Relaxed surfaces of Gd3AlTa4O12 (Pm)

Miller indices refer to the conventional cell with roughly a = 5.2 Å, b = 5.7 Å, c = 8.4 Å, beta = 96.5°. A slab's termination, or an adsorbate's site, needn't be the most stable one. Unless it was free, the lattice is the bulk crystal's, which may come from another functional.

A (001) slab (4 Al, 12 Gd, 48 O and 16 Ta atoms, net moment 27.2 μB), relaxed in r2SCAN with the first 38 atoms held:
80
Lattice="7.71 0 0 0.7443 7.674 0 0 0 32.0608" pbc="T T F"
Ta 1.505 0.472 13.101
Ta 6.414 1.428 13.077
Ta 3.612 2.384 13.101
Ta 0.799 3.366 13.065
Ta 5.732 4.309 13.101
Ta 2.931 5.265 13.077
Ta 7.839 6.221 13.101
Ta 5.026 7.203 13.065
O 0.344 1.745 14.315
O 2.457 3.663 14.315
O 4.571 5.582 14.315
O 6.684 7.5 14.315
O 3.095 0.838 14.391
O 7.322 4.675 14.391
O 5.284 2.673 14.536
O 1.801 6.51 14.536
Gd 1.697 2.378 16.03
Gd 5.924 6.215 16.03
Al 5.451 2.488 16.442
Al 1.969 6.325 16.442
O 5.33 0.656 16.999
O 7.287 2.433 16.999
O 1.847 4.493 16.999
O 3.804 6.27 16.999
O 1.408 0.404 17.165
O 3.689 2.475 17.165
O 5.635 4.241 17.165
O 7.917 6.312 17.165
Gd 3.444 0.453 18.241
Gd 7.671 4.29 18.241
Gd 7.166 0.599 18.302
Gd 3.683 4.436 18.302
O 5.319 0.5 20.057
O 2.53 1.46 20.128
O 7.443 2.429 20.057
O 1.836 4.337 20.057
O 6.757 5.297 20.128
O 3.961 6.266 20.057
Gd 2.227 1.793 7.482
O 7.88 1.87 8.298
O 2.35 3.848 8.298
Al 6.052 1.834 8.448
Al 2.561 5.664 8.448
O 4.218 1.791 8.481
O 2.781 7.486 8.481
O 6.038 0.153 8.935
O 4.236 5.516 8.935
O 6.14 3.407 9.211
O 0.988 5.729 9.211
Gd 0.469 3.73 9.835
Gd 4.873 7.372 9.843
Gd 0.197 0.061 9.995
Gd 4.147 3.647 9.995
O 3.144 0.783 11.747
O 0.339 1.783 11.705
O 2.42 3.672 11.705
O 4.565 5.589 11.74
O 6.678 7.507 11.74
O 5.241 2.697 11.839
O 7.362 4.63 11.806
O 1.782 6.555 11.839
O 4.638 3.352 20.122
O 1.187 7.218 20.122
Ta 3.678 0.195 21.416
Ta 0.9 1.142 21.444
Ta 5.808 2.126 21.411
Ta 3.004 3.052 21.444
Ta 7.939 3.995 21.444
Ta 5.119 4.949 21.388
Ta 2.295 5.935 21.411
Ta 7.262 6.893 21.388
O 7.437 2.403 22.625
O 4.661 3.385 22.639
O 1.862 4.341 22.625
O 1.152 7.198 22.639
O 5.354 0.514 22.74
O 2.549 1.438 22.651
O 6.763 5.291 22.743
O 3.943 6.232 22.74
Gd 5.615 6.555 24.001

A (001) slab (2 Al, 6 Gd, 24 O and 8 Ta atoms, net moment 14.5 μB), relaxed in r2SCAN with the first 16 atoms held:
40
Lattice="5.182 0 0 0 5.7089 0 0 0 30.5667" pbc="T T F"
Ta 3.253 0 13.077
Ta 0.662 1.432 13.101
Ta 3.226 2.854 13.065
Ta 0.662 4.277 13.101
O 4.121 1.428 14.315
O 4.121 4.281 14.315
O 1.46 2.854 14.391
O 1.573 0 14.536
Gd 4.562 2.854 16.03
Al 1.821 0 16.442
O 3.096 1.322 16.999
O 3.096 4.387 16.999
O 0.647 1.314 17.165
O 0.647 4.395 17.165
Gd 1.979 2.854 18.241
Gd 4.373 0 18.302
Gd 0.262 2.854 7.729
Al 2.712 0 8.102
O 4.012 1.334 8.603
O 4.012 4.375 8.603
O 1.531 1.35 8.836
O 1.531 4.359 8.836
Gd 2.897 2.854 9.931
Gd 0.082 0 9.981
O 4.095 1.431 11.704
O 4.095 4.278 11.704
O 1.531 0 11.814
O 1.521 2.854 11.793
O 0.628 0 20.123
O 3.24 1.431 20.05
O 0.68 2.854 20.12
O 3.24 4.278 20.05
Ta 2.322 0 21.406
Ta 4.988 1.463 21.433
Ta 2.428 2.854 21.436
Ta 4.988 4.245 21.433
O 0.653 0 22.587
O 3.275 1.378 22.565
O 0.683 2.854 22.594
O 3.275 4.331 22.565

A (111) slab (4 Al, 12 Gd, 48 O and 16 Ta atoms, net moment 28.7 μB), relaxed in r2SCAN with the first 36 atoms held:
80
Lattice="7.71 0 0 -3.6246 9.4773 0 0 0 29.2237" pbc="T T F"
O -1.102 9.282 11.948
Ta 4.843 4.85 11.952
O 2.819 9.308 12.249
O 3.17 6.25 12.381
Gd 0.686 0.924 12.617
Gd 4.408 0.801 12.717
O 5.322 2.94 12.727
Ta 2.041 4.375 12.783
O 0.401 5.615 13.091
Gd -0.952 7.425 13.35
Al 3.003 7.84 13.448
O 2.533 2.422 13.538
Ta -0.761 3.942 13.635
O 1.168 8.303 13.761
O -2.945 8.469 13.803
O 5.36 5.25 13.926
O -0.285 2.057 14.443
Ta 4.172 3.463 14.448
O 2.515 4.703 14.78
O 4.635 1.516 15.217
Ta 1.36 3.028 15.329
O 3.125 7.46 15.325
O -0.664 7.486 15.626
O -0.313 4.428 15.757
Gd 1.288 8.579 15.993
O 1.839 1.118 16.103
Gd -2.699 8.456 16.093
Ta 6.268 2.553 16.16
O 4.628 3.793 16.468
Gd 3.275 5.603 16.726
Al -0.48 6.017 16.825
O 6.76 0.6 16.915
Ta 3.466 2.12 17.012
O -2.315 6.481 17.138
O 1.282 6.647 17.18
O 1.877 3.428 17.303
O -1.178 5.854 7.799
O 6.307 1.706 8.725
O 3.849 5.043 8.693
Ta 0.166 6.785 8.705
O 2.452 1.727 8.876
O -0.993 8.224 9.143
Gd 4.379 2.776 9.179
Gd 0.482 2.619 9.279
O 1.014 4.885 9.31
Ta 5.315 6.168 9.453
O 3.842 7.393 9.749
Gd 2.667 9.274 9.95
Al 2.523 0.298 10.091
O 5.967 4.3 10.199
Ta 2.669 5.762 10.247
O 0.677 0.69 10.374
O 4.301 0.843 10.448
O 1.067 7.057 10.548
O 3.188 3.89 11.057
Ta -0.088 5.286 11.088
O -1.767 6.522 11.403
O 0.413 3.342 11.816
O 3.967 0.242 17.808
Ta 0.715 1.649 17.815
O -0.942 2.894 18.186
O -2.396 9.152 18.488
Ta 5.626 1.204 18.674
O -0.418 5.603 18.763
O 3.501 5.733 18.939
O 3.897 2.607 19.074
O 2.517 8.761 19.407
Gd 1.484 6.6 19.482
Gd -2.256 6.697 19.456
Ta 2.799 0.691 19.561
O 1.158 1.914 19.871
Al 3.565 4.224 19.97
Ta 0.094 0.191 20.23
Gd -0.37 3.759 20.174
O 0.041 8.245 20.302
O 1.844 4.543 20.483
O 5.223 4.66 20.549
O 6.253 1.565 20.691
Ta 4.958 0.015 21.121
O 3.516 1.097 21.491

A (11-1) slab (3 Al, 9 Gd, 36 O and 12 Ta atoms, net moment 19 μB), relaxed in r2SCAN with the first 23 atoms held:
60
Lattice="7.71 0 0 -2.8803 8.9236 0 0 0 26.2228" pbc="T T F"
Ta 1.438 2.459 11.191
O 4.757 3.896 11.276
O -0.194 1.067 11.36
Ta 6.347 2.82 12.076
O 4.719 1.478 12.241
O 1.912 4.185 12.248
O 0.679 7.271 12.346
O 4.792 7.131 12.444
Al -1.082 6.591 12.59
Gd 2.672 6.245 12.84
Ta 3.57 3.122 12.97
O -0.915 4.744 13.096
O 1.931 1.753 13.163
Gd 0.083 0.077 13.694
Gd 3.805 0.073 13.853
Ta 0.757 3.505 13.875
O 6.822 2.2 14.031
O 4.025 4.867 14.041
O -0.961 7.763 14.105
O 2.961 8.008 14.281
Ta 5.665 3.823 14.777
O 4.033 2.432 14.947
O 1.274 5.26 14.862
O 0.297 2.74 7.952
Ta 1.739 1.649 8.53
O 0.426 0.228 8.706
O 1.058 5.761 8.719
O 5.415 2.902 8.763
O 4.357 5.698 8.759
Gd -1.124 4.88 8.915
Al 2.692 5.225 9.242
Ta 6.87 1.753 9.443
O 2.57 3.381 9.533
O 5.365 0.409 9.686
Gd 0.855 7.625 10.057
Gd 4.613 7.493 10.154
O 2.571 0.878 10.316
Ta 4.233 2.157 10.251
O -0.248 3.497 10.476
O 2.694 6.43 10.608
O -1.116 6.516 10.592
Ta 2.881 4.186 15.644
O -1.538 5.576 15.739
O 1.215 2.847 15.825
O 1.239 8.522 16.011
O 4.862 8.678 15.972
Al 3.105 8.038 16.196
Gd -0.829 7.641 16.497
Ta 0.085 4.53 16.567
O 3.377 6.161 16.7
O 6.167 3.191 16.78
Gd 4.121 1.419 17.275
Ta 5.076 4.941 17.336
Gd 0.188 1.478 17.483
O 0.769 6.262 17.61
O 5.959 0.296 17.662
O 3.471 3.647 17.665
O 2.151 0.589 17.774
Ta 2.166 5.146 18.209
O 0.857 3.767 18.41

A (101) slab (3 Al, 9 Gd, 36 O and 12 Ta atoms, net moment 21 μB), relaxed in r2SCAN with the first 22 atoms held:
60
Lattice="5.7089 0 0 0 10.3204 0 0 0 27.9434" pbc="T T F"
O 1.428 5.315 11.878
O 4.281 5.315 11.878
O 0 1.776 12.507
O 2.854 1.754 12.472
Gd 2.854 9.749 12.46
Ta 1.432 3.319 12.555
Ta 4.277 3.319 12.555
O 1.322 8.087 12.631
O 4.387 8.087 12.631
Gd 2.854 6.441 13.245
O 2.854 3.891 13.96
O 0 3.942 14.137
Gd 0 8.388 14.43
O 1.435 0.175 14.52
O 4.274 0.175 14.52
Ta 0 1.773 14.636
Ta 2.854 1.779 14.607
O 1.314 6.612 14.937
O 4.395 6.612 14.937
Al 0 5.336 15.46
O 1.428 2.263 16.066
O 4.281 2.263 16.066
O 2.854 7.651 7.673
Gd 2.854 2.607 8.343
O 2.854 4.978 8.263
O 1.504 1.009 8.444
O 4.205 1.009 8.444
O 0 5.035 8.357
Ta 1.412 6.501 8.593
Ta 4.297 6.501 8.593
Gd 2.854 9.605 8.93
Gd 0 1.157 10.057
O 2.854 6.946 10.067
O 0 7 10.092
O 1.444 3.253 10.305
O 4.265 3.253 10.305
Ta 0 4.825 10.479
Ta 2.854 4.853 10.458
O 1.319 9.662 10.661
O 4.39 9.662 10.661
Al 0 8.454 11.295
O 2.873 9.018 16.641
Ta 1.446 0.253 16.673
Ta 4.265 0.259 16.686
Gd 2.841 6.677 16.696
O 5.694 9.058 16.654
O 1.292 5.001 16.877
O 4.41 5.034 16.904
Gd 2.858 3.339 17.599
O 2.849 0.813 18.096
O 0.009 0.849 18.188
O 1.418 7.416 18.517
Gd 0.015 5.386 18.646
O 4.27 7.512 18.644
Ta 0.025 9.016 18.723
Ta 2.835 9.091 18.767
Al 0.006 2.349 19.109
O 1.307 3.439 19.198
O 4.406 3.426 19.197
O 1.395 9.525 20.025
